Relaxed point defects in BaSrZrTiN4 (P4mm)

Each is one defect in a periodic cell, named by the atoms that it adds and removes. Nearby atoms may have rearranged, and its site needn't be the most stable one. Unless it was free, the lattice is the bulk crystal's, which may come from another functional.

One interstitial N atom (Ba8N33Sr8Ti8Zr8, charge -2, atomic moments summing to 0.7 μB), loosely relaxed in r2SCAN:
65
Lattice="-8.0411 -8.0411 0 8.0411 -8.0411 0 0 -8.0411 8.139" pbc="T T T"
Sr -1.919 -14.095 1.035
Sr 2.042 -10.205 1.022
Sr -2.111 -10.035 1.029
Sr 6.113 -10.031 1.034
Sr -2.102 -6.051 1.028
Sr 2.034 -5.88 1.023
Sr 2.001 -14.112 1.062
Sr -6.031 -10.014 1.061
N -0.622 -8.046 1.208
N 4.578 -8.04 1.191
N 0.097 -16.088 1.297
N -4.053 -12.075 1.27
N 0.054 -12.058 1.268
N 3.988 -12.059 1.27
N -4.124 -8.04 1.301
N 0.054 -4.021 1.27
N 2.01 -8.043 2.313
Zr 0.049 -8.043 3.121
Zr 3.972 -8.043 3.142
Zr 0.014 -16.083 3.309
Zr -4.016 -12.071 3.284
Zr 0.017 -12.051 3.281
Zr 4.025 -12.056 3.283
Zr -4.025 -8.042 3.314
Zr 0.016 -4.034 3.283
N 0.004 -18.1 4.099
N 2.011 -16.083 4.121
N -4.021 -14.09 4.068
N 0.004 -14.067 4.099
N 4.021 -14.069 4.106
N -6.026 -12.051 4.091
N -2.005 -12.061 4.059
N 2.015 -12.076 4.09
N 6.036 -12.066 4.059
N -4.02 -10.057 4.105
N 0.011 -10.03 4.072
N 4.02 -10.037 4.067
N 0.011 -6.055 4.072
N -1.989 -16.084 4.167
N -2.025 -8.043 4.175
N 2.028 -8.042 4.64
Ti -2.023 -18.072 4.691
Ti 2.011 -18.093 4.708
Ti -2.023 -14.095 4.691
Ti 2.01 -14.074 4.71
Ti 6.051 -14.096 4.693
Ti -1.991 -10.031 4.694
Ti -6.027 -14.107 4.766
Ti 2.014 -10.019 4.765
N -2.033 -18.111 6.515
N 2.011 -18.086 6.533
N -2.037 -14.055 6.514
N 2.015 -14.081 6.534
N 6.066 -14.056 6.519
N -1.972 -10.07 6.519
Ba -0.009 -20.088 6.646
Ba -4.026 -16.086 6.631
N -6.022 -13.97 6.599
Ba -0.009 -12.083 6.647
Ba 4.03 -12.079 6.642
Ba -4.01 -12.041 6.641
N 2.016 -10.156 6.598
Ba 0.017 -8.041 6.615
Ba -0.02 -16.08 6.708
Ba 4.064 -16.087 6.688

One interstitial Ba atom (Ba9N32Sr8Ti8Zr8, charge +2), loosely relaxed in r2SCAN:
65
Lattice="-8.0411 -8.0411 0 8.0411 -8.0411 0 0 -8.0411 8.139" pbc="T T T"
Sr 1.997 -12.029 0.086
Sr -2.08 -14.112 1.122
Sr -6.042 -10.24 1.136
Sr -2.052 -10.119 1.109
Sr 6.042 -10.123 1.117
Sr -1.965 -6.064 1.132
Sr 1.998 -5.947 1.13
N -0.105 -12.07 1.312
N 4.116 -12.081 1.312
N -0.051 -16.362 1.404
Ba 1.998 -14.646 1.398
N -3.993 -12.118 1.366
Sr 1.995 -9.49 1.405
N -3.974 -8.301 1.405
N 0.043 -7.905 1.405
N 3.957 -7.911 1.403
N -0.032 -4.07 1.365
Zr 0.013 -12.097 3.327
Zr 3.988 -12.098 3.33
Zr -0.041 -16.245 3.413
Zr -3.981 -12.104 3.374
Zr -3.986 -8.204 3.415
Zr -0.021 -7.98 3.42
Zr 4.028 -7.985 3.417
Zr -0.048 -4.061 3.375
N 2.003 -16.225 4.143
N 0.026 -14.162 4.058
N 3.972 -14.16 4.056
N -6.037 -12.099 4.071
N 0.031 -10.052 4.089
N 3.966 -10.056 4.09
N -2.026 -16.13 4.218
N -1.948 -12.107 4.214
N 1.998 -12.11 4.18
N 5.957 -12.105 4.196
N -2.012 -8.085 4.23
N 2 -8.007 4.171
N -0.047 -18.192 4.316
N -3.989 -14.062 4.29
N -3.985 -10.153 4.313
N -0.048 -6.017 4.298
Ti 2 -18.201 4.847
Ti -2.112 -18.118 4.779
Ti 1.996 -14.164 4.752
Ti -1.932 -14.138 4.774
Ti 5.93 -14.134 4.773
Ti -6.043 -14.03 4.83
Ti -1.93 -10.075 4.787
Ti 1.996 -10.054 4.769
Ba -0.409 -20.151 6.572
N -2.148 -18.11 6.598
N 1.998 -14.166 6.561
N -1.898 -14.143 6.597
N 5.894 -14.135 6.596
Ba -3.64 -12.118 6.562
N -1.895 -10.072 6.607
N 1.996 -10.049 6.585
N 2.003 -18.181 6.688
N -6.036 -13.979 6.662
Ba 0.074 -12.108 6.715
Ba 3.917 -12.105 6.721
Ba -0.014 -16.17 6.766
Ba 4.009 -16.169 6.768
Ba -4.035 -16.088 6.759
Ba -0.018 -8.046 6.765

One interstitial Sr atom (Ba8N32Sr9Ti8Zr8, charge +2), relaxed in r2SCAN:
65
Lattice="-8.0411 -8.0411 0 8.0411 -8.0411 0 0 -8.0411 8.139" pbc="T T T"
Sr 2.016 -8.042 0.065
Sr 2.009 -14.196 1.075
Sr -1.979 -14.095 1.073
Sr -2.044 -10.035 1.068
Sr 6.061 -10.031 1.076
Sr -6.031 -9.93 1.074
Sr -2.043 -6.052 1.07
N -0.002 -16.085 1.316
N 0.046 -12.227 1.343
N 3.992 -12.217 1.341
N -4.05 -11.911 1.343
Sr 2.012 -10.653 1.316
N -3.991 -8.042 1.317
N -0.094 -8.047 1.264
N 4.138 -8.041 1.265
Sr 2.013 -5.432 1.316
N 0.046 -3.858 1.342
Zr -0.026 -16.084 3.324
Zr -3.975 -8.043 3.324
Zr 0.021 -8.043 3.279
Zr 4.003 -8.042 3.283
Zr -0.005 -12.161 3.359
Zr 4.039 -12.158 3.357
Zr -4.002 -11.969 3.358
Zr -0.004 -3.924 3.357
N -4.054 -14.037 4.037
N 0.036 -10.093 4.034
N 3.988 -10.089 4.037
N 0.036 -5.994 4.033
N -2.061 -16.084 4.145
N 2.018 -16.084 4.061
N -2.007 -12.066 4.141
N 2.014 -12.139 4.124
N 6.035 -12.061 4.14
N -6.027 -11.988 4.125
N 2.009 -8.043 4.122
N -0.024 -18.045 4.248
N -0.024 -14.123 4.249
N 4.057 -14.121 4.242
N -3.985 -10.006 4.244
N -1.946 -8.044 4.163
Ti -2.089 -18.116 4.72
Ti -2.089 -14.052 4.722
Ti -6.032 -14.039 4.709
Ti 6.112 -14.049 4.722
Ti -1.929 -10.078 4.725
Ti 2.009 -10.088 4.709
Ti 2.012 -18.023 4.805
Ti 2.011 -14.144 4.804
N -2.12 -18.123 6.542
Ba -0.377 -16.084 6.525
Ba 4.393 -16.083 6.518
N -6.032 -14.042 6.525
N -2.121 -14.044 6.544
N 6.143 -14.042 6.544
N -1.899 -10.084 6.547
N 2.01 -10.083 6.524
Ba -0.002 -20.072 6.708
N 2.014 -18.014 6.651
Ba -4.098 -16.084 6.67
N 2.015 -14.153 6.651
Ba -0.002 -12.095 6.708
Ba 4.018 -12.094 6.707
Ba -4.024 -12.032 6.706
Ba 0.072 -8.042 6.668

One interstitial Zr atom (Ba8N32Sr8Ti8Zr9, charge +4), loosely relaxed in r2SCAN:
65
Lattice="-8.0411 -8.0411 0 8.0411 -8.0411 0 0 -8.0411 8.139" pbc="T T T"
Sr 2.005 -14.197 1.044
Sr -1.916 -14.029 1.043
Sr -2.113 -10.108 1.038
Sr 6.126 -10.096 1.042
Sr -6.035 -9.927 1.038
Sr -2.114 -5.972 1.044
N 0.379 -8.035 1.127
N 3.691 -8.036 1.127
N -0.134 -16.084 1.292
N 0.063 -12.291 1.338
N 3.966 -12.28 1.334
N -4.072 -11.841 1.336
N -3.866 -8.041 1.286
N 0.064 -3.789 1.339
Sr 2.007 -10.608 1.354
Sr 2.01 -5.471 1.357
Zr 0.136 -8.041 3.21
Zr 3.889 -8.041 3.216
Zr -0.082 -16.082 3.299
Zr 4.021 -12.198 3.347
Zr -4.02 -11.926 3.349
Zr -3.916 -8.041 3.293
Zr 0.014 -12.207 3.351
Zr 0.013 -3.874 3.352
N 2.021 -16.084 3.924
N -4.11 -14.023 3.928
N 0.09 -10.106 3.913
N 3.932 -10.101 3.924
N 0.091 -5.975 3.914
N -2.151 -16.081 4.046
N -2.005 -12.069 4.07
N 6.035 -12.054 4.07
N -1.856 -8.041 4.065
N 2.015 -12.226 4.202
N -6.026 -11.898 4.203
N 2.006 -8.04 4.215
N -0.033 -17.999 4.296
N -0.033 -14.165 4.295
N 4.071 -14.159 4.277
N -3.97 -9.964 4.278
Ti -2.146 -18.116 4.666
Ti -6.032 -13.991 4.713
Ti -2.145 -14.047 4.668
Ti 6.169 -14.037 4.661
Ti -1.872 -10.086 4.661
Ti 2.009 -10.132 4.708
Ti 2.011 -17.924 4.804
Ti 2.01 -14.241 4.801
N -2.208 -18.153 6.483
Ba -0.55 -16.085 6.54
Ba 4.577 -16.084 6.517
N -6.032 -13.991 6.52
N -2.206 -14.011 6.485
N 6.229 -14.001 6.479
N -1.81 -10.121 6.479
N 2.008 -10.131 6.516
Ba 0.018 -20.015 6.697
N 2.023 -17.751 6.727
Ba -4.147 -16.084 6.652
N 2.022 -14.413 6.725
Ba 3.994 -12.154 6.697
Ba 0.02 -12.148 6.697
Ba -4.044 -11.968 6.695
Ba 0.128 -8.041 6.653
Zr 2.035 -16.081 8.02

One interstitial Ti atom (Ba8N32Sr8Ti9Zr8, charge +4), loosely relaxed in r2SCAN:
65
Lattice="-8.0411 -8.0411 0 8.0411 -8.0411 0 0 -8.0411 8.139" pbc="T T T"
Sr 2.015 -14.197 1.072
Sr -1.893 -14.014 1.081
Sr -2.132 -10.125 1.075
Sr 6.152 -10.111 1.075
Sr -6.032 -9.933 1.067
N 0.494 -8.042 1.105
N 3.552 -8.042 1.104
Sr -2.135 -5.961 1.071
N -0.144 -16.083 1.318
Sr 2.007 -10.557 1.341
N -3.857 -8.045 1.316
Sr 2.007 -5.526 1.338
N 0.072 -12.303 1.365
N 3.962 -12.287 1.363
N -4.079 -11.839 1.363
N 0.069 -3.785 1.367
Zr 0.157 -8.043 3.205
Zr 3.868 -8.043 3.206
Zr -0.088 -16.083 3.329
Zr -3.912 -8.042 3.327
Zr 0.027 -12.205 3.378
Zr 4.006 -12.199 3.377
Zr -4.033 -11.928 3.376
Zr 0.028 -3.881 3.38
N -4.119 -14.028 3.928
N 0.098 -10.103 3.924
N 3.924 -10.099 3.929
N 0.098 -5.983 3.924
N -2.164 -16.084 4.046
N 2.019 -16.084 3.966
N -2.006 -12.069 4.079
N 6.034 -12.058 4.079
N -1.846 -8.043 4.065
N 2.007 -8.042 4.234
N -0.033 -17.997 4.337
N -0.033 -14.17 4.339
N 4.07 -14.165 4.325
N 2.013 -12.235 4.276
N -6.027 -11.892 4.275
N -3.974 -9.961 4.324
Ti -2.146 -18.117 4.69
Ti -2.146 -14.051 4.687
Ti -6.032 -13.989 4.737
Ti 6.168 -14.042 4.688
Ti -1.874 -10.085 4.686
Ti 2.01 -10.137 4.734
Ti 2.011 -17.9 4.867
Ti 2.01 -14.269 4.865
N -2.218 -18.164 6.506
N -6.033 -14 6.546
N -2.217 -14.004 6.503
N 6.239 -13.993 6.506
N -1.803 -10.133 6.503
N 2.01 -10.125 6.543
Ba -0.527 -16.085 6.607
Ba 4.554 -16.084 6.589
Ba 0.023 -20.008 6.717
Ba -4.142 -16.083 6.671
Ba 0.022 -12.155 6.722
Ba 3.99 -12.161 6.719
Ba -4.049 -11.966 6.717
Ba 0.124 -8.045 6.668
N 2.021 -17.657 6.806
N 2.02 -14.511 6.805
Ti 2.025 -16.083 8.041

N in place of one Ba atom (Ba7N33Sr8Ti8Zr8, charge +1), loosely relaxed in r2SCAN:
64
Lattice="-8.0411 -8.0411 0 8.0411 -8.0411 0 0 -8.0411 8.139" pbc="T T T"
Sr -2.159 -10.202 0.997
Sr 2.157 -10.198 1.003
N -0.025 -8.044 1.031
Sr -2.16 -5.878 0.997
Sr 2.163 -5.882 0.999
Sr -1.984 -14.104 1.072
Sr 1.981 -14.108 1.072
Sr -6.061 -10.016 1.067
Sr 6.061 -10.022 1.073
N -4.016 -12.063 1.3
N 4.022 -12.059 1.298
N 0.018 -12 1.297
N -3.944 -8.04 1.299
N 3.978 -8.042 1.294
N 0.021 -4.083 1.299
N -0.005 -16.083 1.352
Zr -4.012 -12.06 3.328
Zr 4.028 -12.063 3.326
Zr 0.007 -12.036 3.308
Zr -3.99 -8.04 3.312
Zr 4.01 -8.041 3.304
Zr 0.007 -4.045 3.31
Zr 0.005 -16.081 3.396
Zr -0.002 -8.042 3.367
N 0.004 -18.121 4.112
N -2.036 -16.082 4.113
N 2.041 -16.083 4.099
N -4.02 -14.076 4.137
N 4.033 -14.072 4.139
N 0.004 -14.042 4.111
N -6.03 -12.07 4.132
N -2.004 -12.055 4.129
N 2.011 -12.054 4.132
N 6.036 -12.068 4.129
N -4.008 -10.05 4.139
N 0.004 -10.009 4.116
N 4.021 -10.048 4.136
N -1.97 -8.041 4.115
N 1.969 -8.041 4.083
N 0.004 -6.074 4.113
Ti -6.022 -14.066 4.734
Ti 6.021 -14.063 4.744
Ti -2.02 -10.06 4.744
Ti 2.02 -10.057 4.732
Ti -1.985 -18.068 4.755
Ti 1.986 -18.072 4.759
Ti -1.985 -14.097 4.755
Ti 1.986 -14.093 4.757
N -6.037 -14.088 6.549
N 2.004 -10.034 6.547
N -2.074 -18.159 6.574
N 2.083 -18.166 6.573
N 6.039 -14.074 6.559
N -2.074 -14.006 6.574
N 2.082 -13.997 6.571
Ba -4.022 -12.068 6.628
Ba 4.016 -12.057 6.63
N -2.003 -10.047 6.56
Ba 0 -20.02 6.679
Ba -3.939 -16.083 6.681
Ba 3.933 -16.081 6.679
Ba -0.001 -12.143 6.682
Ba 0 -8.041 6.746
N -0.025 -16.075 8.003

N in place of one Ba atom (Ba7N33Sr8Ti8Zr8, charge -1, atomic moments summing to 1.2 μB), loosely relaxed in r2SCAN:
64
Lattice="-8.0411 -8.0411 0 8.0411 -8.0411 0 0 -8.0411 8.139" pbc="T T T"
N -0.021 -7.969 0.137
Sr -2.019 -10.066 0.94
Sr 2.026 -10.075 0.942
Sr -2.027 -6.023 0.936
Sr 2.028 -6.021 0.935
Sr -2.016 -14.073 1.078
Sr 2.015 -14.077 1.078
Sr -6.038 -10.053 1.077
Sr 6.039 -10.054 1.077
N -0.002 -16.071 1.318
N 4.027 -12.053 1.279
N -4.019 -12.049 1.278
N 0.014 -11.982 1.279
N 3.936 -8.05 1.278
N -3.922 -8.048 1.281
N 0.014 -4.113 1.28
N 0.004 -8.043 1.392
Zr -4.016 -12.059 3.296
Zr 4.029 -12.063 3.297
Zr 0.008 -12.034 3.298
Zr -3.987 -8.042 3.299
Zr 3.998 -8.042 3.296
Zr 0.008 -4.049 3.298
Zr 0.004 -16.081 3.359
Zr 0.008 -8.044 3.463
N 0.002 -18.124 4.063
N -2.041 -16.083 4.052
N 2.044 -16.082 4.056
N -4.029 -14.073 4.101
N 4.035 -14.075 4.111
N 0.002 -14.039 4.065
N -6.03 -12.069 4.107
N -2.008 -12.052 4.098
N 2.014 -12.055 4.101
N 6.036 -12.072 4.103
N 4.016 -10.052 4.109
N -4.01 -10.05 4.117
N 0.005 -10.041 4.204
N -1.993 -8.043 4.188
N 2.001 -8.044 4.204
N 0.006 -6.046 4.201
Ti -1.996 -18.079 4.728
Ti 1.994 -18.078 4.731
Ti -2 -14.084 4.724
Ti 1.998 -14.086 4.727
Ti -6.019 -14.064 4.763
Ti 6.022 -14.063 4.759
Ti -2.02 -10.064 4.761
Ti 2.022 -10.063 4.764
N -2.084 -18.169 6.522
N 2.086 -18.17 6.525
N -2.093 -13.989 6.515
N 2.094 -13.989 6.519
N -6.023 -14.068 6.585
N 6.029 -14.069 6.581
Ba -4.025 -12.063 6.648
Ba 4.024 -12.065 6.649
N -2.016 -10.059 6.583
N 2.021 -10.06 6.585
Ba -0.004 -20.005 6.655
Ba -3.922 -16.079 6.656
Ba 3.917 -16.08 6.654
Ba -0.005 -12.163 6.655
Ba 0.001 -8.048 6.75

N in place of one Ba atom (Ba7N33Sr8Ti8Zr8, charge -3), loosely relaxed in r2SCAN:
64
Lattice="-8.0411 -8.0411 0 8.0411 -8.0411 0 0 -8.0411 8.139" pbc="T T T"
Sr 1.84 -9.889 0.949
Sr -1.803 -6.264 0.946
Sr 1.98 -6.06 0.989
Sr -1.995 -14.018 1.104
Sr 2.04 -14.035 1.059
Sr 5.984 -10.077 1.099
Sr -5.99 -10.029 1.1
N 3.95 -7.979 1.249
N 0.105 -15.997 1.3
N 3.969 -12.011 1.258
N 0.074 -4.094 1.251
N -4.065 -12.136 1.395
N 0.055 -12.073 1.382
N -4.032 -7.949 1.377
N 0.113 -7.948 1.492
Sr -1.987 -10.055 1.571
Zr 0.056 -16.032 3.329
Zr 4.006 -12.062 3.259
Zr 3.99 -7.99 3.269
Zr 0.052 -4.051 3.269
Zr -4.032 -12.084 3.383
Zr 0.055 -12.058 3.375
Zr -4.008 -7.979 3.371
Zr 0.058 -7.988 3.448
N 0.06 -18.096 3.911
N -2.015 -16.031 3.869
N 6.05 -12.07 3.912
N 3.999 -10.025 3.921
N -3.994 -10.029 4.13
N 2.051 -16.052 4.159
N -4.013 -14.067 4.207
N 0.03 -14.037 4.164
N 4.033 -14.038 4.195
N -6.019 -12.054 4.181
N -1.988 -12.043 4.157
N 2.036 -12.044 4.193
N 0.017 -10.035 4.21
N -1.992 -8.013 4.199
N 2.042 -8.014 4.27
N 0.024 -5.994 4.256
Ti -1.988 -18.062 4.457
Ti 2.009 -18.057 4.742
Ti -1.978 -14.076 4.749
Ti 2.023 -14.052 4.812
Ti -6.012 -14.044 4.835
Ti 6.042 -14.03 4.757
Ti -1.997 -10.035 4.812
Ti 2.041 -10.029 4.768
N -2.013 -18.08 6.2
N 2.066 -18.118 6.543
N -2.03 -14.03 6.549
N 2.12 -13.955 6.606
N 6.049 -14.01 6.586
N -2.003 -10.028 6.631
N 2.062 -10.032 6.594
Ba -0.072 -19.878 6.74
Ba -3.832 -16.141 6.747
Ba 3.945 -16.045 6.676
N -6.011 -14.039 6.651
Ba -4.024 -12.065 6.715
Ba 0.027 -12.121 6.688
Ba 4.103 -11.967 6.742
Ba 0.034 -7.999 6.742
N -2.085 -18.127 7.524

N in place of one Ba atom (Ba7N33Sr8Ti8Zr8, charge -2, atomic moments summing to 0.7 μB), loosely relaxed in r2SCAN:
64
Lattice="-8.0411 -8.0411 0 8.0411 -8.0411 0 0 -8.0411 8.139" pbc="T T T"
Sr 1.835 -9.905 0.956
Sr -1.84 -6.245 0.952
Sr 1.938 -6.091 0.984
Sr -1.987 -14.047 1.115
Sr 2.038 -14.037 1.06
Sr 5.999 -10.066 1.081
Sr -6.002 -10.031 1.117
N 0.102 -15.992 1.286
N 4.015 -12.028 1.279
N 3.937 -7.998 1.259
N 0.047 -4.098 1.263
N -4.029 -12.087 1.357
N 0.063 -12.063 1.37
N -4.029 -7.952 1.365
N 0.065 -7.995 1.483
Sr -1.975 -10.038 1.606
Zr 0.067 -16.019 3.309
Zr 4.021 -12.056 3.28
Zr 3.983 -7.998 3.271
Zr 0.042 -4.054 3.274
Zr -4.035 -12.08 3.352
Zr 0.061 -12.059 3.364
Zr -4.014 -7.98 3.359
Zr 0.047 -7.996 3.445
N 0.042 -18.083 3.899
N -2.006 -16.043 3.867
N 6.052 -12.048 3.997
N 4.032 -10.024 4.009
N -1.993 -12.039 4.13
N -3.996 -10.032 4.125
N 2.051 -16.049 4.161
N -4.01 -14.065 4.18
N 0.032 -14.033 4.166
N 4.042 -14.037 4.201
N -6.025 -12.052 4.167
N 2.041 -12.037 4.2
N 0.015 -10.037 4.214
N -1.997 -8.02 4.201
N 2.036 -8.019 4.257
N 0.022 -6 4.25
Ti -1.964 -18.033 4.447
Ti 2.004 -18.057 4.735
Ti -1.977 -14.077 4.737
Ti 2.024 -14.054 4.81
Ti -6.013 -14.045 4.813
Ti 6.042 -14.038 4.772
Ti -2.002 -10.037 4.808
Ti 2.036 -10.034 4.779
N -1.931 -18.003 6.239
N 2.05 -18.125 6.531
N -2.041 -14.034 6.532
N -6.006 -14.035 6.629
N 2.123 -13.957 6.605
N 6.045 -14.012 6.597
N -2.005 -10.04 6.622
N 2.063 -10.035 6.603
Ba -0.044 -19.946 6.73
Ba -3.887 -16.109 6.73
Ba 3.955 -16.054 6.692
Ba -4.026 -12.058 6.721
Ba 0.021 -12.121 6.7
Ba 4.056 -12.018 6.743
Ba 0.023 -8.002 6.749
N -2.02 -18.067 7.489

N in place of one Sr atom (Ba8N33Sr7Ti8Zr8, charge +1), loosely relaxed in r2SCAN:
64
Lattice="-8.0411 -8.0411 0 8.0411 -8.0411 0 0 -8.0411 8.139" pbc="T T T"
Sr -1.968 -14.079 1.092
Sr 2.004 -10.097 1.097
Sr -6.039 -10.02 1.1
Sr -2.017 -10.044 1.132
Sr 6.028 -10.044 1.13
Sr -2.054 -6.04 1.094
Sr 2.006 -6.027 1.064
N -0.174 -16.275 1.315
N -0.185 -11.868 1.316
N 4.221 -11.886 1.315
N -3.833 -8.219 1.314
N -4.053 -12.106 1.363
N 0.062 -7.996 1.363
N 3.98 -7.999 1.364
N 0.051 -4.071 1.363
Zr 0.005 -16.081 3.301
Zr 0.006 -12.064 3.3
Zr 4.022 -12.065 3.301
Zr -4.018 -8.039 3.302
Zr -4.019 -12.06 3.359
Zr 0.002 -8.045 3.359
Zr 4.023 -8.044 3.36
Zr 0.003 -4.016 3.358
N -2.014 -16.079 4.148
N 2.01 -16.102 4.145
N -0.024 -14.072 4.148
N -2.015 -12.067 4.148
N 2.01 -12.043 4.146
N 0.004 -18.091 4.155
N -4.071 -14.073 4.232
N 4.042 -14.072 4.151
N -6.036 -12.107 4.241
N 6.031 -12.067 4.151
N -4.027 -10.051 4.152
N 0.004 -10.054 4.153
N 4.014 -10.053 4.153
N -2.011 -8.038 4.151
N 2.006 -7.996 4.242
N 0.052 -6.03 4.232
Ti -6.035 -14.071 4.65
Ti -2.015 -18.09 4.738
Ti 2.005 -14.072 4.722
Ti -2.015 -10.055 4.738
Ti 2.007 -18.069 4.772
Ti -1.993 -14.073 4.77
Ti 6.003 -14.073 4.767
Ti 2.006 -10.074 4.772
N 2.007 -14.073 6.544
N -2.014 -18.095 6.563
N 2.007 -18.095 6.593
N -2.017 -14.068 6.59
N 6.033 -14.068 6.587
N -2.017 -10.056 6.562
N 2.009 -10.042 6.593
Ba -0.002 -16.07 6.723
Ba 4.004 -16.073 6.725
Ba 0.005 -12.07 6.722
Ba 3.995 -12.072 6.726
Ba -0.083 -20.024 6.766
Ba -3.942 -16.16 6.773
N -6.04 -14.074 6.792
Ba -3.955 -11.983 6.772
Ba -0.095 -8.123 6.764
N -6.032 -14.08 7.958

N in place of one Sr atom (Ba8N33Sr7Ti8Zr8, charge -1), loosely relaxed in r2SCAN:
64
Lattice="-8.0411 -8.0411 0 8.0411 -8.0411 0 0 -8.0411 8.139" pbc="T T T"
Sr 5.967 -10.078 1.034
Sr -2.163 -13.838 1.057
Sr -5.801 -10.199 1.052
Sr 2.016 -10.054 1.117
Sr -1.95 -9.986 1.069
Sr -2.009 -5.997 1.111
Sr 2.006 -6.011 1.093
N 0.394 -16.599 1.268
N -0.514 -15.688 1.273
N -4.022 -12.061 1.331
N -0.158 -11.836 1.341
N 4.264 -11.85 1.308
N -3.824 -8.223 1.341
N 0.058 -8.001 1.291
N 4.108 -7.986 1.305
N 0.064 -3.984 1.302
Zr 0.027 -12.031 3.312
Zr 4.063 -12.025 3.284
Zr -3.993 -8.021 3.311
Zr 0.02 -8.027 3.301
Zr 4.09 -8.017 3.323
Zr 0.027 -3.962 3.318
Zr 0.056 -16.039 3.394
Zr -3.979 -12.023 3.353
N 2.048 -8.029 4.02
N 0.011 -6 4.031
N -3.965 -14.044 4.104
N 4.072 -14.036 4.124
N -6.007 -12.01 4.089
N 2.052 -12.006 4.117
N 6.06 -12.022 4.148
N 4.07 -10.022 4.144
N -1.991 -8.024 4.146
N 0.031 -18.034 4.194
N 2.034 -16.055 4.218
N -1.946 -16.048 4.192
N 0.03 -14.046 4.205
N -1.975 -12.036 4.17
N -4.003 -10.018 4.185
N 0.025 -10.03 4.166
Ti -6.013 -14.05 4.631
Ti 2.048 -14.028 4.737
Ti 6.055 -14.033 4.727
Ti 2.046 -10.02 4.726
Ti -1.979 -18.058 4.781
Ti 2.04 -18.064 4.786
Ti -1.982 -14.036 4.781
Ti -1.992 -10.023 4.772
N -6.042 -14.074 6.397
N 6.062 -14.017 6.547
N 2.076 -10.019 6.546
N -1.987 -18.067 6.593
N 2.042 -18.083 6.615
N -1.992 -14.032 6.61
N 2.056 -14.018 6.566
Ba 4.057 -12.02 6.634
N -1.988 -10.018 6.591
Ba 0.021 -16.053 6.713
Ba 4.056 -16.048 6.684
Ba 0.026 -12.002 6.685
Ba 0.067 -7.964 6.708
Ba 0.089 -20.152 6.797
Ba -4.077 -15.978 6.802
Ba -4.092 -12.13 6.784

N in place of one Sr atom (Ba8N33Sr7Ti8Zr8, charge -3), loosely relaxed in r2SCAN:
64
Lattice="-8.0411 -8.0411 0 8.0411 -8.0411 0 0 -8.0411 8.139" pbc="T T T"
Sr -2.127 -13.942 1.085
Sr -5.94 -10.221 1.073
Sr -1.959 -9.995 1.061
Sr 2.042 -9.995 1.116
Sr 6.097 -9.938 1.055
Sr -1.973 -5.997 1.113
Sr 1.989 -6.05 1.094
N 0.325 -16.779 1.224
N -0.666 -15.734 1.224
N -3.991 -12.033 1.325
N -0.11 -11.752 1.342
N 4.275 -11.824 1.318
N -3.684 -8.122 1.341
N 0.068 -7.995 1.327
N 3.885 -7.986 1.321
N 0.074 -4.159 1.313
Zr 0.038 -16.058 3.234
Zr -3.97 -12.013 3.338
Zr 0.038 -12.023 3.298
Zr 4.071 -12.015 3.279
Zr -3.975 -7.999 3.295
Zr 0.024 -8.02 3.343
Zr 4.056 -8.025 3.324
Zr 0.027 -3.987 3.317
N -3.966 -14.045 4.075
N 4.074 -14.031 4.127
N -6 -12.004 4.068
N 2.05 -12.011 4.118
N 6.061 -12.02 4.149
N 2.042 -8.023 4.094
N 0.021 -5.994 4.091
N 0.031 -18.038 4.186
N -1.955 -16.063 4.157
N 2.034 -16.057 4.156
N 0.022 -14.053 4.157
N -1.968 -12.038 4.159
N -3.989 -10.009 4.158
N 0.026 -10.029 4.173
N 4.056 -10.023 4.165
N -1.986 -8.013 4.183
Ti -5.995 -14.032 4.657
Ti 2.032 -14.046 4.709
Ti 6.058 -14.03 4.745
Ti 2.042 -10.024 4.746
Ti -1.97 -18.052 4.772
Ti 2.032 -18.05 4.756
Ti -1.973 -14.049 4.75
Ti -1.983 -10.013 4.769
N -5.983 -14.014 6.423
N 2.045 -14.039 6.542
N -1.979 -18.057 6.589
N 2.042 -18.067 6.589
N -1.988 -14.041 6.583
N 6.033 -13.997 6.56
N 2.078 -10.052 6.564
N -1.989 -10.025 6.58
Ba 0.017 -16.057 6.673
Ba 4.078 -16.059 6.702
Ba 0.015 -12.004 6.695
Ba 4.058 -12.017 6.651
Ba 0.087 -20.16 6.83
Ba -4.091 -15.983 6.837
Ba -4.044 -12.084 6.806
Ba 0.107 -7.917 6.853
